Relaxed structures: Fm-3m Pt(111) on P-3m1 SrMg2Bi2(0001)

3 cells of Pt(111) on 1 of SrMg2Bi2(0001), with [11-2] along [11-20]; the film is strained by −0.5% and −0.5% in the plane and +0.9% along its normal. The learned potential PET-MAD placed the film on the substrate, for up to three pairs of terminations. DFT then relaxed up to 6 Å on each side of the interface, with the rest of the substrate held and the rest of the film rigid, and the same atoms of each slab alone.

The interface (Bi6Mg6Pt18Sr3), relaxed in r2SCAN+rVV10:
33
Lattice="4.7958 0 0 -2.3979 4.1533 0 0 0 48" pbc="T T F"
Mg 2.395 1.388 6.634
Bi 0 2.771 7.206
Sr 0.004 0.002 9.335
Bi 2.398 1.384 11.364
Mg 0 2.769 12.325
Mg 2.398 1.384 14.315
Bi 0 2.769 15.276
Sr 0 0 17.29
Bi 2.398 1.384 19.303
Mg 0 2.769 20.264
Mg 2.398 1.384 22.254
Bi 0 2.769 23.215
Sr 2.401 4.145 25.218
Bi 2.41 1.359 27.238
Mg 0.028 2.73 27.852
Pt 1.913 2.783 29.846
Pt 1.895 0.031 29.927
Pt -0.484 1.367 30.014
Pt -1.322 2.759 32.249
Pt 1.071 1.361 32.277
Pt 1.083 4.095 32.254
Pt 2.673 1.35 34.504
Pt 0.271 2.739 34.547
Pt -2.124 4.115 34.531
Pt -0.52 1.363 36.783
Pt 1.878 2.747 36.783
Pt -0.52 4.131 36.783
Pt 1.079 1.361 39.051
Pt -1.319 2.746 39.051
Pt 1.079 4.13 39.051
Pt 2.675 1.364 41.357
Pt 0.278 2.748 41.357
Pt -2.12 4.133 41.357

The strained slab of Fm-3m Pt(111) alone (Pt18), relaxed in r2SCAN+rVV10:
18
Lattice="4.7958 0 0 -2.3979 4.1533 0 0 0 25.6" pbc="T T F"
Pt -0.543 1.322 7.123
Pt 1.855 2.707 7.123
Pt -0.543 4.091 7.123
Pt 1.053 1.315 9.419
Pt -1.345 2.7 9.419
Pt 1.053 4.084 9.419
Pt 2.665 1.337 11.68
Pt 0.267 2.721 11.68
Pt -2.131 4.105 11.68
Pt -0.524 1.349 13.933
Pt 1.874 2.733 13.933
Pt -0.524 4.118 13.933
Pt 1.075 1.348 16.2
Pt -1.323 2.732 16.2
Pt 1.075 4.117 16.2
Pt 2.672 1.35 18.507
Pt 0.274 2.735 18.507
Pt -2.124 4.119 18.507
